Relaxed surfaces of Dy2FeC4 (Ibam)

Miller indices refer to the conventional cell with roughly a = 7.5 Å, b = 9.6 Å, c = 5.0 Å. A slab's termination, or an adsorbate's site, needn't be the most stable one. Unless it was free, the lattice is the bulk crystal's, which may come from another functional.

A (110) slab with H added as an adsorbate (16 C, 8 Dy, 4 Fe and 1 H atoms, net moment 0.7 μB), relaxed in r2SCAN with the first 19 atoms held:
29
Lattice="5.0049 0 0 -2.5024 6.0788 0 0 0 26.953" pbc="T T F"
C 2.502 3.828 6.547
Dy 0 3.939 6.657
C 2.502 4.368 7.785
C 0 2.064 8.103
Dy 2.502 1.897 8.168
C 0 3.223 8.867
Fe -1.241 4.581 9.272
Fe 1.241 4.581 9.272
C 0 5.923 9.79
C 2.502 1.01 10.517
Dy 0 1.136 10.455
C 2.502 4.739 10.692
C 2.502 5.108 12.009
Dy 0 5.031 12.141
Dy 2.502 2.574 12.311
C 0 2.497 12.443
C 0 2.865 13.76
C 2.502 0.516 13.934
Dy 0 0.39 13.997
C 2.503 1.67 14.654
Fe 1.268 3.031 15.172
Fe 3.737 3.031 15.173
C 2.501 4.409 15.615
C 2.503 5.562 16.294
Dy -0.001 5.964 16.547
C 0 3.304 16.648
Dy 2.503 3.463 17.841
C 0 3.864 17.858
H 2.489 1.345 18.107

A (110) slab (16 C, 8 Dy and 4 Fe atoms), relaxed in r2SCAN with the first 19 atoms held:
28
Lattice="5.0049 0 0 -2.5024 6.0788 0 0 0 26.953" pbc="T T F"
C 2.502 3.828 6.547
Dy 0 3.939 6.657
C 2.502 4.368 7.785
C 0 2.064 8.103
Dy 2.502 1.897 8.168
C 0 3.223 8.867
Fe -1.241 4.581 9.272
Fe 1.241 4.581 9.272
C 0 5.923 9.79
C 2.502 1.01 10.517
Dy 0 1.136 10.455
C 2.502 4.739 10.692
C 2.502 5.108 12.009
Dy 0 5.031 12.141
Dy 2.502 2.574 12.311
C 0 2.497 12.443
C 0 2.865 13.76
C 2.502 0.516 13.934
Dy 0 0.39 13.997
C 2.493 1.682 14.662
Fe 1.256 3.026 15.18
Fe 3.737 3.023 15.182
C 2.496 4.384 15.585
C 2.511 5.542 16.35
Dy 0.008 5.709 16.284
C 0.005 3.238 16.67
Dy 2.511 3.667 17.796
C 0.005 3.778 17.906
